Relaxed structures: Pm-3m NbO(100) on Fm-3m TiN(100)

1 cell of NbO(100) on 2 of TiN(100), with [001] along [001]; the film is strained by +0.6% and +0.6% in the plane and −0.1% along its normal. The learned potential PET-MAD placed the film on the substrate, for up to three pairs of terminations. DFT then relaxed up to 6 Å on each side of the interface, with the rest of the substrate held and the rest of the film rigid, and the same atoms of each slab alone.

The interface (12 N, 9 Nb, 9 O and 12 Ti atoms), relaxed in r2SCAN+rVV10:
42
Lattice="2.9929 2.9929 0 -2.9929 2.9929 0 0 0 38.4" pbc="T T F"
N -2.991 2.993 7.566
N 0.001 2.993 7.566
Ti -1.496 4.487 7.749
Ti 1.497 4.487 7.749
Ti -0.002 2.991 9.75
Ti 2.991 2.991 9.75
N -1.497 4.488 9.73
N 1.496 4.488 9.73
Ti 1.494 1.496 11.83
Ti 1.494 4.489 11.83
N 0 2.992 11.86
N 0 5.984 11.86
Ti -0.002 2.992 13.948
N 1.495 1.495 13.961
Ti 2.992 2.991 13.99
N 1.495 4.488 13.961
Ti 1.494 1.496 16.087
N -0.003 2.993 16.096
N 2.991 2.992 16.115
Ti 1.495 4.488 16.087
N 1.494 1.496 18.183
N 1.495 4.488 18.183
Ti 0.001 5.983 18.186
Ti -0.001 2.991 18.254
Nb -1.494 4.482 20.336
Nb 1.491 4.494 20.336
O 0.003 2.989 20.421
O 1.494 1.496 22.471
O 1.495 4.488 22.472
Nb -0.001 5.984 22.456
O 0 2.99 24.534
Nb -1.493 4.484 24.552
Nb 1.496 4.489 24.552
O -1.498 1.5 26.647
Nb 2.99 2.992 26.577
O -1.496 4.485 26.647
O 0.002 2.99 28.675
Nb -1.479 1.48 28.836
Nb 1.499 1.499 28.837
Nb 0.004 0.005 30.726
O -1.488 1.497 30.853
O -1.493 4.487 30.854

The strained slab of Pm-3m NbO(100) alone (9 Nb and 9 O atoms), relaxed in r2SCAN+rVV10:
18
Lattice="2.9929 2.9929 0 -2.9929 2.9929 0 0 0 24" pbc="T T F"
O -0.003 2.997 6.691
Nb -1.495 1.496 7.046
Nb 1.494 1.499 7.055
Nb -0.004 0.006 9.01
O -1.502 1.502 9.08
O -1.493 4.488 9.082
O -0.003 2.999 11.127
Nb -1.493 1.496 11.212
Nb 1.491 1.502 11.216
Nb -0.005 0.004 13.221
O -1.499 1.505 13.29
O 1.495 1.498 13.291
O 0.001 2.996 15.318
Nb -1.48 1.486 15.479
Nb 1.497 1.505 15.481
Nb 0.003 0.011 17.369
O -1.49 1.502 17.497
O 1.498 1.5 17.498
